Relaxed structures from a DFT study of a Si dangling bond (backed by three Si, a model of the Pb1 centre) near the interface of SiO2 on Si(001)

They can include metastable forms and reference structures, such as a clean host or a free molecule. Learned potentials proposed many of the starting structures, and made any amorphous part.

A reaction's end (H6O86Si166), relaxed in r2SCAN:
258
Lattice="12.1738 0 0 0 12.1738 0 -0.3008 0.1299 29.8115" pbc="T T T"
O 0.964 8.335 0.003
O 5.977 6.093 0.099
Si 9.233 11.206 0.143
O 3.84 1.364 0.245
Si 2.458 8.962 0.394
Si 6.949 10.458 0.371
Si 5.198 2.184 0.54
O 10.353 10.082 0.494
Si 2.26 0.919 0.553
Si 4.479 5.62 0.631
Si 11.722 7.69 0.631
Si 11.88 3.904 0.723
Si 7.461 6.657 0.68
Si 9.521 3.278 0.906
O 9.795 0.293 1
H 6.128 1.11 1.214
Si 2.328 10.978 1.683
Si 3.516 7.378 1.833
Si 1.104 2.438 1.94
Si 7.197 8.657 1.905
Si 10.88 9.435 1.921
Si 8.42 4.992 2.034
Si 12.097 5.869 1.973
Si 4.801 3.824 2.094
Si 6.278 11.85 2.071
Si 9.642 1.371 2.212
Si 5.352 8.012 3.233
Si 0.507 10.41 3.158
Si 4.175 11.535 3.16
Si 2.909 3.132 3.313
Si 1.764 6.636 3.253
Si 9.027 9.072 3.336
Si 11.572 1.766 3.438
Si 6.667 4.285 3.413
Si 10.255 5.553 3.394
Si 7.836 0.664 3.501
Si 1.124 8.543 4.542
Si 3.566 1.216 4.56
Si 5.997 6.179 4.643
Si 4.757 9.78 4.649
Si 10.878 3.667 4.688
Si 2.368 4.917 4.723
Si 8.47 10.925 4.709
Si -0.043 12.102 4.721
Si 7.204 2.48 4.802
Si 9.663 7.338 4.771
Si 1.789 0.603 6.012
Si 5.335 1.833 6.035
Si 0.523 4.296 6.045
Si 4.207 5.525 6.041
Si 11.53 7.962 6.031
Si 2.926 9.144 5.983
Si 6.601 10.358 6.03
Si 9.07 3.071 6.086
Si 7.809 6.727 6.065
Si 10.283 11.544 6.071
Si 9.674 1.223 7.405
Si 1.15 2.448 7.368
Si 4.777 3.676 7.391
Si 8.435 4.899 7.423
Si -0.065 6.125 7.398
Si 3.569 7.345 7.388
Si 7.208 8.547 7.422
Si 10.894 9.743 7.437
Si 2.361 10.961 7.385
Si 5.989 12.189 7.389
Si 7.827 0.633 8.742
Si 11.501 1.852 8.748
Si 2.958 3.073 8.748
Si 6.604 4.267 8.766
Si 10.277 5.518 8.757
Si 1.758 6.715 8.758
Si 5.39 7.93 8.778
Si 9.048 9.137 8.782
Si 0.541 10.388 8.772
Si 4.174 11.568 8.755
Si -0.071 0.049 10.126
Si 3.564 1.241 10.1
Si 7.236 2.453 10.122
Si 10.903 3.688 10.113
Si 2.376 4.892 10.124
Si 5.989 6.086 10.143
Si 9.643 7.299 10.146
Si 1.131 8.541 10.104
Si 4.787 9.759 10.125
Si 8.438 10.991 10.109
Si 1.749 0.657 11.492
Si 5.394 1.84 11.455
Si 9.066 3.098 11.473
Si 0.57 4.272 11.484
Si 4.173 5.488 11.532
Si 7.819 6.674 11.518
Si 11.484 7.923 11.469
Si 2.953 9.131 11.456
Si 6.613 10.391 11.471
Si 10.261 11.622 11.465
Si 9.683 1.294 12.831
Si -0.03 6.098 12.822
Si 7.191 8.543 12.799
Si 10.835 9.763 12.779
Si 2.335 10.957 12.78
Si 5.998 12.219 12.838
Si 1.19 2.479 12.903
Si 4.811 3.632 12.861
Si 8.45 4.86 12.928
Si 3.537 7.341 12.868
Si 8.992 9.193 14.132
Si 0.502 10.322 14.103
Si 4.143 11.549 14.144
Si 7.832 0.744 14.17
Si 11.499 1.898 14.222
Si 10.359 5.508 14.199
Si 5.378 7.974 14.181
Si 3.054 3.007 14.299
Si 6.583 4.221 14.291
Si 1.74 6.692 14.265
Si 8.372 11.063 15.448
Si -0.096 12.151 15.433
Si 5.983 6.159 15.506
Si 9.723 7.398 15.45
Si 3.595 1.098 15.642
Si 10.93 3.708 15.648
Si 2.51 4.885 15.616
Si 1.053 8.543 15.573
Si 4.778 9.78 15.565
Si 7.156 2.389 15.759
Si 7.948 6.586 16.671
Si 10.282 11.437 16.735
Si 1.778 0.103 16.823
Si 2.832 9.353 16.833
Si 6.445 10.927 16.792
Si 8.898 3.548 16.899
Si 0.688 4.319 16.943
Si 11.253 8.46 16.903
Si 5.544 1.05 17.013
Si 4.311 5.569 17.032
O 8.3 5.059 17.15
O 10.734 9.956 17.272
O 2.325 10.821 17.34
O 0.407 5.781 17.605
H 4.801 4.347 17.738
H 10.036 0.151 17.903
O 7.85 7.618 17.932
O 1.268 0.767 18.22
O 1.042 3.354 18.216
O 3.068 8.423 18.177
O 6.895 10.159 18.187
O 9.248 3.094 18.436
O 11.35 7.842 18.412
Si 4.146 7.301 18.665
Si 7.032 8.676 18.831
Si 11.721 6.342 18.852
O 10.383 5.462 18.999
O 5.537 8.08 18.977
Si 1.588 2.095 19.067
Si 4.617 1.357 19.216
O 3.201 2.193 19.256
Si 9.678 4.143 19.605
O 4.346 12.028 19.81
O 3.712 6.717 20.142
O 5.63 2.151 20.205
O 0.437 6.325 20.18
O 7.836 8.821 20.222
O 8.397 4.634 20.43
O 0.791 1.977 20.473
O 10.765 3.413 20.514
H 2.148 11.01 20.578
O 6.064 5.724 20.791
Si 3.476 11.392 21.05
O 8.013 1.504 21.099
H 2.435 7.947 21.094
O 8.693 11.171 21.125
O 10.593 0.873 21.169
Si 11.541 2.197 21.208
Si 4.703 6.357 21.397
Si 6.558 2.052 21.527
Si 7.271 4.939 21.522
Si 8.126 9.714 21.541
Si 9.105 0.454 21.671
Si 0.557 6.944 21.665
O 4.224 10.099 21.672
O 1.754 8.021 21.771
O 11.348 7.681 22.04
O 6.728 3.541 22.139
O 3.356 0.35 22.204
O 5.068 7.7 22.203
O 4 5.245 22.331
O 6.733 9.817 22.342
O 9.227 9.07 22.511
O 5.867 1.09 22.645
O 0.769 5.676 22.648
Si 5.241 9.259 22.594
O 11.782 2.659 22.739
O 7.793 5.876 22.738
Si 4.338 1.141 23.209
O 3.888 2.687 23.166
O 9.973 4.589 23.189
Si 10.422 8.267 23.211
O 9.01 0.527 23.288
Si 3.867 4.232 23.587
Si 8.969 5.686 23.834
Si 10.99 3.523 23.857
O 9.767 7.063 24.082
Si 1.067 5.309 24.185
O 11.315 9.172 24.222
O 4.97 9.429 24.19
O 2.446 4.5 24.296
O 11.283 0.26 24.479
Si 9.827 0.947 24.612
O 4.246 0.459 24.682
O 10.069 2.54 24.746
O -0.105 4.333 24.75
O 5.035 4.502 24.684
O 1.136 6.672 25.032
O 1.69 12.017 24.965
O 4.816 7.045 25.125
O 8.388 5.17 25.239
Si 5.433 8.506 25.445
O 7.06 8.49 25.589
Si 0.214 12.176 25.615
Si 3.086 0.113 25.758
Si 11.18 9.397 25.831
O 9.057 0.473 25.928
Si 4.946 5.616 25.858
O 9.583 9.447 26.067
O -0.244 10.768 26.308
Si 1.114 7.392 26.476
O 2.257 8.537 26.487
O 0.313 1.336 26.576
O 11.858 8.15 26.635
Si 8.068 9.278 26.596
O 2.915 1.411 26.727
Si 7.766 5.095 26.717
O 3.308 11.016 26.724
O 3.67 5.266 26.768
O 6.277 5.72 26.758
O 7.434 10.76 26.77
O 4.813 8.972 26.869
O 7.533 3.549 27.111
Si 3.324 9.488 27.247
Si 8.241 12.098 27.194
Si 1.563 1.942 27.455
O 1.754 3.563 27.626
O 1.381 6.227 27.595
O 7.219 1.051 27.739
Si 2.472 5.027 27.812
O 8.732 5.883 27.754
O 8.182 8.478 27.994
Si 7.256 2.547 28.334
O 9.25 11.717 28.391
Si 8.735 7.167 28.782
O 3.001 9.383 28.83
O 1.302 1.218 28.885
O 5.791 2.739 29.062
H -0.191 4.263 29.124
O 3.163 5.168 29.278
O 10.268 7.425 29.315
O 8.445 2.813 29.384

A reaction's end (H6O86Si166), relaxed in r2SCAN:
258
Lattice="12.1738 0 0 0 12.1738 0 -0.3008 0.1299 29.8115" pbc="T T T"
O 0.963 8.334 0.004
O 5.969 6.001 0.065
O 3.819 1.401 0.214
Si 9.23 11.229 0.16
Si 2.462 8.96 0.396
Si 6.91 10.606 0.372
Si 2.273 0.926 0.539
Si 7.521 6.318 0.51
O 10.252 10 0.47
Si 4.464 5.524 0.648
Si 11.725 7.68 0.625
Si 5.305 1.901 0.717
Si 11.918 3.902 0.732
Si 9.588 3.214 0.89
O 9.903 0.214 1.084
H 7.526 7.706 1.231
Si 2.333 10.988 1.681
Si 3.538 7.355 1.808
Si 6.138 0.043 1.911
Si 10.863 9.435 1.901
Si 1.122 2.43 1.956
Si 12.111 5.872 1.975
Si 4.821 3.722 2.083
Si 8.43 4.869 2.073
Si 7.132 9.064 2.084
Si 9.67 1.347 2.24
Si 0.495 10.432 3.133
Si 4.185 11.582 3.145
Si 5.33 8.047 3.242
Si 2.915 3.146 3.327
Si 1.778 6.654 3.253
Si 7.783 0.708 3.445
Si 6.625 4.285 3.438
Si 10.258 5.573 3.385
Si 9.064 9.141 3.397
Si 11.584 1.793 3.461
Si 1.116 8.568 4.527
Si 3.55 1.228 4.572
Si 6.009 6.211 4.64
Si 4.737 9.831 4.645
Si 10.877 3.694 4.7
Si 2.368 4.933 4.724
Si 8.447 11.011 4.713
Si -0.045 12.115 4.724
Si 7.209 2.493 4.814
Si 9.65 7.349 4.777
Si 1.781 0.618 6.023
Si 5.331 1.847 6.036
Si 4.208 5.551 6.034
Si 11.528 7.98 6.023
Si 2.915 9.172 5.978
Si 6.591 10.386 6.027
Si 9.069 3.094 6.095
Si 0.524 4.324 6.052
Si 7.804 6.748 6.078
Si 10.274 11.585 6.074
Si 5.982 0.035 7.396
Si 9.676 1.253 7.419
Si 1.142 2.468 7.372
Si 4.778 3.697 7.385
Si 8.431 4.918 7.432
Si -0.069 6.15 7.402
Si 3.564 7.369 7.38
Si 7.204 8.575 7.421
Si 10.881 9.767 7.426
Si 2.354 10.979 7.392
Si 7.824 0.651 8.745
Si 2.957 3.094 8.743
Si 11.5 1.877 8.761
Si 6.599 4.284 8.77
Si 10.274 5.539 8.762
Si 1.757 6.737 8.758
Si 5.385 7.951 8.774
Si 9.044 9.157 8.781
Si 0.53 10.404 8.77
Si 4.169 11.583 8.761
Si -0.075 0.065 10.129
Si 3.56 1.26 10.099
Si 7.231 2.47 10.125
Si 10.899 3.71 10.121
Si 2.372 4.91 10.122
Si 5.984 6.106 10.142
Si 9.638 7.319 10.148
Si 1.125 8.559 10.104
Si 4.783 9.775 10.128
Si 8.436 11.009 10.111
Si 1.747 0.67 11.492
Si 5.39 1.853 11.456
Si 9.062 3.114 11.477
Si 0.569 4.289 11.486
Si 4.169 5.504 11.531
Si 7.814 6.689 11.518
Si 11.48 7.937 11.47
Si 2.949 9.145 11.457
Si 6.61 10.403 11.472
Si 10.259 11.636 11.468
Si 5.994 0.056 12.838
Si 9.679 1.307 12.832
Si -0.033 6.113 12.824
Si 7.187 8.557 12.802
Si 10.832 9.776 12.781
Si 2.332 10.969 12.781
Si 1.187 2.491 12.903
Si 4.807 3.646 12.859
Si 8.444 4.874 12.93
Si 3.531 7.355 12.869
Si 8.99 9.203 14.134
Si 0.499 10.331 14.104
Si 4.142 11.556 14.145
Si 7.828 0.752 14.171
Si 11.497 1.908 14.222
Si 10.356 5.52 14.198
Si 5.374 7.983 14.182
Si 3.052 3.017 14.298
Si 6.578 4.231 14.291
Si 1.737 6.703 14.267
Si -0.101 12.159 15.432
Si 5.976 6.166 15.508
Si 9.718 7.406 15.452
Si 8.37 11.072 15.451
Si 3.593 1.106 15.64
Si 10.929 3.719 15.644
Si 2.507 4.895 15.615
Si 1.048 8.552 15.577
Si 4.774 9.786 15.567
Si 7.151 2.395 15.758
Si 7.944 6.588 16.671
Si 10.281 11.443 16.74
Si 1.776 0.11 16.818
Si 2.829 9.359 16.837
Si 6.444 10.929 16.795
Si 8.897 3.552 16.89
Si 0.687 4.327 16.941
Si 11.247 8.465 16.907
Si 5.542 1.051 17.012
Si 4.304 5.577 17.035
O 8.3 5.061 17.149
O 10.732 9.962 17.277
O 2.323 10.83 17.339
O 0.409 5.79 17.605
H 4.794 4.354 17.739
H 10.034 0.156 17.908
O 7.843 7.617 17.934
O 1.262 0.775 18.212
O 1.044 3.363 18.213
O 3.062 8.431 18.183
O 6.892 10.158 18.19
O 9.257 3.086 18.421
O 11.339 7.842 18.415
Si 4.136 7.305 18.672
Si 7.026 8.675 18.834
Si 11.718 6.342 18.852
O 10.389 5.451 18.998
O 5.53 8.081 18.981
Si 1.587 2.1 19.061
Si 4.612 1.349 19.213
O 3.199 2.192 19.254
Si 9.678 4.132 19.595
O 4.335 12.021 19.808
O 3.704 6.72 20.15
O 5.63 2.136 20.201
O 0.432 6.326 20.182
O 7.828 8.809 20.226
O 8.383 4.621 20.401
O 0.79 1.978 20.465
O 10.751 3.4 20.519
H 2.139 11.006 20.587
O 6.053 5.709 20.784
O 8.01 1.466 21.088
H 2.403 7.972 21.118
O 8.723 11.137 21.142
Si 3.469 11.388 21.053
O 10.597 0.858 21.163
Si 11.54 2.186 21.202
Si 4.7 6.353 21.399
Si 6.561 2.03 21.52
Si 7.266 4.922 21.501
Si 8.124 9.692 21.551
Si 9.113 0.432 21.669
Si 0.545 6.923 21.676
O 4.214 10.093 21.676
O 1.716 8.028 21.791
O 6.737 3.521 22.125
O 11.319 7.616 22.071
O 3.355 0.35 22.205
O 5.076 7.696 22.203
O 4.003 5.244 22.341
O 6.726 9.823 22.34
O 9.198 9.016 22.529
O 5.869 1.076 22.642
O 0.794 5.647 22.64
Si 5.237 9.257 22.594
O 11.792 2.637 22.735
O 7.8 5.854 22.714
Si 4.342 1.135 23.21
O 3.9 2.684 23.173
O 9.984 4.56 23.175
Si 10.392 8.214 23.236
O 9.016 0.52 23.285
Si 3.879 4.228 23.597
Si 8.957 5.632 23.822
Si 11.002 3.499 23.854
O 9.734 7.014 24.118
Si 1.077 5.293 24.183
O 11.289 9.13 24.232
O 4.969 9.423 24.192
O 2.462 4.496 24.316
O 11.299 0.235 24.457
Si 9.845 0.923 24.606
O 4.252 0.45 24.681
O -0.096 4.316 24.743
O 5.049 4.5 24.691
O 10.088 2.516 24.75
O 1.131 6.664 25.02
O 1.701 11.992 24.957
O 4.808 7.041 25.131
O 8.347 5.043 25.189
Si 5.432 8.5 25.446
O 7.061 8.49 25.587
Si 0.224 12.154 25.602
Si 11.184 9.371 25.841
Si 3.092 12.273 25.756
O 9.089 0.426 25.922
Si 4.959 5.614 25.865
O 9.592 9.409 26.108
O -0.241 10.747 26.297
Si 1.127 7.376 26.469
O 2.271 8.52 26.479
O 0.316 1.313 26.561
O 11.873 8.132 26.646
Si 8.069 9.253 26.612
O 2.913 1.392 26.727
Si 7.765 5.044 26.685
O 6.311 5.746 26.737
O 3.317 11.001 26.719
O 3.706 5.246 26.798
O 7.463 10.738 26.813
O 4.822 8.963 26.876
O 7.462 3.55 27.193
Si 3.329 9.476 27.245
Si 8.272 12.086 27.202
Si 1.56 1.924 27.451
O 1.749 3.547 27.598
O 8.818 5.852 27.63
O 1.398 6.207 27.579
O 7.238 1.038 27.71
Si 2.478 4.999 27.809
O 8.163 8.419 28
Si 7.279 2.495 28.397
O 9.277 11.756 28.418
Si 8.79 7.095 28.691
O 2.997 9.376 28.826
O 1.275 1.218 28.883
H -0.161 4.27 29.133
O 5.904 2.608 29.26
O 8.569 2.752 29.339
O 3.129 5.134 29.292
O 10.28 7.379 29.298

A reaction's end (H6O86Si166), relaxed in r2SCAN:
258
Lattice="12.1738 0 0 0 12.1738 0 -0.3008 0.1299 29.8115" pbc="T T T"
O 5.969 6.114 0.125
Si 9.267 11.256 0.116
O 3.823 1.384 0.224
Si 6.954 10.61 0.271
Si 2.457 8.966 0.393
Si 2.272 0.926 0.535
O 10.324 10.073 0.489
Si 4.496 5.539 0.643
Si 11.728 7.694 0.627
Si 5.32 1.872 0.71
Si 11.907 3.912 0.727
Si 7.47 6.641 0.671
Si 9.558 3.283 0.881
O 9.875 0.303 1.001
Si 7.455 8.796 1.667
Si 2.336 10.986 1.681
Si 3.461 7.31 1.807
Si 1.116 2.434 1.944
Si 10.903 9.454 1.908
Si 6.178 12.171 1.874
Si 8.414 4.974 2.028
Si 12.085 5.875 1.977
Si 4.837 3.713 2.059
Si 9.653 1.386 2.204
H 6.107 8.793 2.532
Si 0.516 10.43 3.15
Si 4.209 11.559 3.117
Si 2.926 3.135 3.306
Si 1.731 6.63 3.278
Si 9.068 9.107 3.349
Si 7.791 0.69 3.42
Si 11.574 1.783 3.438
Si 6.651 4.27 3.4
Si 10.241 5.554 3.389
Si 5.084 7.922 3.413
Si 1.103 8.558 4.543
Si 3.557 1.21 4.55
Si 10.874 3.676 4.692
Si 2.362 4.905 4.724
Si 6.019 6.137 4.674
Si 4.699 9.842 4.686
Si 8.434 10.976 4.665
Si 12.121 12.114 4.718
Si 7.215 2.478 4.791
Si 9.652 7.34 4.764
Si 1.78 0.612 6.01
Si 5.334 1.837 6.017
Si 11.513 7.97 6.031
Si 2.883 9.164 6.009
Si 6.596 10.366 6.019
Si 10.255 11.558 6.048
Si 9.066 3.077 6.085
Si 0.516 4.303 6.051
Si 4.188 5.526 6.052
Si 7.814 6.745 6.082
Si 9.667 1.23 7.402
Si 1.141 2.452 7.37
Si 4.775 3.671 7.39
Si 8.431 4.902 7.426
Si -0.073 6.135 7.398
Si 3.558 7.356 7.392
Si 7.198 8.564 7.425
Si 10.871 9.76 7.425
Si 2.335 10.983 7.403
Si 5.98 12.198 7.382
Si 7.819 0.639 8.738
Si 11.492 1.857 8.749
Si 2.95 3.079 8.746
Si 6.597 4.274 8.766
Si 10.271 5.526 8.76
Si 1.747 6.723 8.762
Si 5.381 7.941 8.779
Si 9.039 9.148 8.784
Si 0.514 10.399 8.775
Si 4.167 11.576 8.755
Si -0.085 0.058 10.133
Si 3.557 1.248 10.101
Si 7.229 2.459 10.121
Si 10.895 3.693 10.114
Si 2.369 4.897 10.123
Si 5.982 6.094 10.142
Si 9.634 7.308 10.146
Si 1.118 8.551 10.103
Si 4.778 9.769 10.127
Si 8.429 11.001 10.111
Si 1.741 0.662 11.493
Si 5.388 1.847 11.455
Si 9.059 3.104 11.474
Si 0.563 4.277 11.484
Si 4.166 5.495 11.531
Si 7.811 6.68 11.517
Si 11.475 7.928 11.471
Si 2.942 9.139 11.454
Si 6.605 10.398 11.472
Si 10.25 11.629 11.47
Si 9.675 1.301 12.834
Si -0.037 6.103 12.822
Si 7.183 8.55 12.799
Si 10.828 9.769 12.781
Si 2.328 10.963 12.781
Si 5.991 12.225 12.839
Si 1.183 2.485 12.904
Si 4.805 3.639 12.861
Si 8.442 4.866 12.928
Si 3.528 7.349 12.865
Si 8.986 9.198 14.133
Si 0.496 10.327 14.104
Si 4.137 11.553 14.145
Si 7.824 0.75 14.172
Si 11.492 1.904 14.225
Si 10.352 5.512 14.198
Si 5.369 7.98 14.179
Si 3.049 3.012 14.298
Si 6.576 4.226 14.292
Si 1.733 6.698 14.264
Si 8.366 11.068 15.448
Si -0.102 12.156 15.435
Si 5.975 6.165 15.504
Si 9.719 7.402 15.45
Si 3.59 1.103 15.641
Si 2.506 4.892 15.613
Si 1.048 8.548 15.574
Si 4.772 9.784 15.566
Si 10.922 3.714 15.651
Si 7.15 2.394 15.762
Si 7.942 6.592 16.667
Si 10.276 11.441 16.737
Si 1.775 0.107 16.823
Si 2.828 9.355 16.837
Si 6.44 10.93 16.793
Si 8.89 3.555 16.904
Si 0.684 4.326 16.938
Si 11.248 8.465 16.904
Si 5.539 1.051 17.012
Si 4.305 5.574 17.033
O 8.289 5.065 17.148
O 10.728 9.96 17.272
O 2.32 10.824 17.34
O 0.404 5.789 17.6
H 4.796 4.349 17.734
H 10.029 0.155 17.905
O 7.846 7.626 17.925
O 1.268 0.774 18.219
O 1.044 3.361 18.208
O 3.065 8.425 18.18
O 6.889 10.164 18.189
O 9.236 3.103 18.441
O 11.35 7.848 18.414
Si 4.143 7.303 18.671
Si 11.719 6.345 18.849
Si 7.03 8.68 18.831
O 10.38 5.467 18.989
O 5.536 8.081 18.977
Si 1.593 2.104 19.061
Si 4.615 1.355 19.214
O 3.205 2.203 19.247
Si 9.679 4.151 19.607
O 4.332 12.029 19.808
O 3.718 6.716 20.148
O 5.633 2.142 20.201
O 0.435 6.319 20.177
O 7.837 8.818 20.219
O 8.411 4.646 20.448
O 0.804 1.989 20.469
O 10.776 3.423 20.505
H 2.138 11.017 20.596
O 6.074 5.722 20.8
O 10.606 0.878 21.141
O 8.018 1.482 21.077
H 2.417 7.966 21.106
O 8.726 11.153 21.124
Si 3.471 11.396 21.057
Si 11.55 2.204 21.198
Si 4.712 6.358 21.402
Si 6.567 2.034 21.518
Si 7.275 4.93 21.536
Si 8.133 9.707 21.54
Si 9.124 0.447 21.651
Si 0.55 6.931 21.666
O 4.22 10.099 21.671
O 1.723 8.034 21.77
O 11.324 7.63 22.05
O 6.738 3.522 22.132
O 3.365 0.353 22.214
O 5.077 7.706 22.202
O 4.012 5.245 22.336
O 6.734 9.832 22.329
O 9.213 9.039 22.517
O 5.883 1.071 22.637
O 0.798 5.663 22.641
Si 5.245 9.267 22.59
O 11.788 2.659 22.73
O 7.78 5.849 22.772
Si 4.359 1.134 23.216
O 3.922 2.684 23.174
O 9.974 4.578 23.203
Si 10.406 8.234 23.22
O 9.04 0.535 23.266
Si 3.89 4.229 23.592
Si 11.005 3.518 23.859
Si 8.961 5.656 23.865
O 9.747 7.042 24.109
Si 1.09 5.301 24.18
O 11.317 9.143 24.21
O 4.979 9.438 24.187
O 2.466 4.487 24.298
O 11.327 0.251 24.439
Si 9.869 0.933 24.588
O 4.272 0.452 24.688
O -0.087 4.332 24.744
O 5.058 4.512 24.685
O 10.102 2.524 24.753
O 1.163 6.667 25.024
O 1.723 11.997 24.959
O 4.81 7.055 25.116
O 8.394 5.112 25.268
Si 5.443 8.509 25.439
O 7.071 8.492 25.572
Si 0.242 12.164 25.592
Si 11.198 9.38 25.82
Si 3.11 12.277 25.764
O 9.11 0.427 25.893
Si 4.957 5.63 25.855
O 9.605 9.418 26.068
O -0.229 10.756 26.282
Si 1.138 7.383 26.47
O 2.281 8.528 26.492
O 0.333 1.323 26.553
O 11.883 8.141 26.628
Si 8.086 9.26 26.587
O 2.929 1.4 26.729
Si 7.748 5.072 26.741
O 6.291 5.769 26.747
O 3.327 11.009 26.735
O 3.689 5.261 26.767
O 7.48 10.749 26.773
O 4.835 8.969 26.871
O 7.428 3.557 27.177
Si 8.301 12.085 27.176
Si 3.345 9.48 27.253
Si 1.573 1.932 27.448
O 1.762 3.555 27.61
O 1.397 6.216 27.587
O 7.286 1.042 27.707
Si 2.487 5.012 27.805
O 8.742 5.845 27.769
O 8.187 8.443 27.977
Si 7.285 2.503 28.386
O 9.331 11.734 28.367
Si 8.75 7.143 28.771
O 3.019 9.368 28.839
O 1.284 1.218 28.877
H -0.159 4.289 29.133
O 5.904 2.578 29.247
O 8.565 2.804 29.326
O 3.169 5.161 29.273
O 10.275 7.418 29.314
O 0.667 8.464 29.805
